Relaxed surfaces of SmNiBC (P4/nmm)

Miller indices refer to the conventional cell with roughly a = 3.7 Å, c = 7.6 Å. A slab's termination, or an adsorbate's site, needn't be the most stable one. Unless it was free, the lattice is the bulk crystal's, which may come from another functional.

A (001) slab (4 B, 4 C, 4 Ni and 4 Sm atoms), relaxed in r2SCAN:
16
Lattice="3.6663 0 0 0 3.6663 0 0 0 28.0615" pbc="T T F"
C 0.917 0.917 7.736
Sm 2.75 2.75 7.803
B 0.917 0.917 9.224
Ni 2.75 0.917 10.258
Ni 0.917 2.75 10.258
B 2.75 2.75 11.309
Sm 0.917 0.917 12.743
C 2.75 2.75 12.801
C 0.917 0.917 15.261
Sm 2.75 2.75 15.319
B 0.917 0.917 16.753
Ni 2.75 0.917 17.803
Ni 0.917 2.75 17.803
B 2.75 2.75 18.838
Sm 0.917 0.917 20.258
C 2.75 2.75 20.326

A (111) slab (10 B, 10 C, 10 Ni and 10 Sm atoms), relaxed in r2SCAN:
40
Lattice="5.1849 0 0 2.5925 7.9637 0 0 0 27.0369" pbc="T T F"
B 5.185 0.537 8.026
C 5.185 1.966 8.146
Sm 2.592 1.841 8.184
Ni 3.828 7.073 8.803
Ni 6.542 7.073 8.803
C 2.592 4.189 8.963
Sm 5.185 4.335 8.963
B 2.592 5.576 9.481
B 5.185 7.717 10.159
Sm 5.185 1.088 10.686
C 2.592 1.169 10.659
Ni 3.881 6.234 11.105
Ni 6.489 6.234 11.105
C 5.185 3.478 11.399
Sm 2.592 3.495 11.463
B 5.185 4.865 11.955
B 2.592 6.845 12.648
Sm 2.592 0.218 13.092
C 5.185 0.293 13.137
Ni 3.891 5.432 13.518
Ni 6.479 5.432 13.518
C 2.592 2.607 13.9
Sm 5.185 2.682 13.945
B 2.592 4.019 14.389
B 5.185 5.999 15.082
Sm 2.592 7.369 15.574
C 5.185 7.385 15.638
Ni 3.881 4.63 15.932
Ni 6.489 4.63 15.932
C 5.185 1.731 16.377
Sm 2.592 1.812 16.351
B 5.185 3.146 16.877
B 2.592 5.288 17.556
Sm 5.185 6.528 18.074
C 2.592 6.674 18.074
Ni 1.357 3.791 18.234
Ni 3.828 3.791 18.234
C 2.592 0.935 18.891
Sm 5.185 1.059 18.853
B 2.592 2.363 19.011

A (110) slab (16 B, 16 C, 16 Ni and 16 Sm atoms), relaxed in r2SCAN:
64
Lattice="5.1849 0 0 0 15.0598 0 0 0 25.8298" pbc="T T F"
Ni 1.296 0 8.019
Ni 3.889 0 8.019
B 2.592 1.215 8.973
Sm 0 2.553 8.971
C 2.592 2.691 9.001
C 0 5.08 8.976
Sm 2.592 5.165 9.038
Sm 0 9.895 9.038
C 2.592 9.98 8.976
C 0 12.369 9.001
Sm 2.592 12.506 8.971
B 0 13.845 8.973
B 0 6.482 9.29
B 2.592 8.578 9.29
Ni 1.296 0 10.356
Ni 3.889 0 10.356
Ni 1.296 7.53 10.436
Ni 3.889 7.53 10.436
C 0 2.566 11.533
C 2.592 12.494 11.533
B 0 1.065 11.576
Sm 2.592 2.496 11.588
C 2.592 4.997 11.596
C 0 10.062 11.596
Sm 0 12.564 11.588
B 2.592 13.994 11.576
Sm 0 5.044 11.671
B 2.592 6.498 11.694
B 0 8.562 11.694
Sm 2.592 10.015 11.671
Ni 1.296 0 12.85
Ni 3.889 0 12.85
Ni 1.296 7.53 12.98
Ni 3.889 7.53 12.98
B 2.592 1.032 14.136
B 0 14.028 14.136
Sm 0 2.485 14.159
C 2.592 2.533 14.233
Sm 2.592 5.034 14.242
Sm 0 10.026 14.242
C 0 12.527 14.233
Sm 2.592 12.574 14.159
C 0 4.964 14.297
B 0 6.464 14.254
B 2.592 8.595 14.254
C 2.592 10.096 14.297
Ni 1.296 0 15.394
Ni 3.889 0 15.394
Ni 1.296 7.53 15.474
Ni 3.889 7.53 15.474
B 0 1.048 16.54
B 2.592 14.012 16.54
Sm 2.592 2.365 16.792
C 2.592 4.839 16.829
C 0 10.221 16.829
Sm 0 12.695 16.792
C 0 2.45 16.853
Sm 0 4.977 16.859
B 2.592 6.315 16.857
B 0 8.745 16.857
Sm 2.592 10.083 16.859
C 2.592 12.61 16.853
Ni 1.296 7.53 17.811
Ni 3.889 7.53 17.811
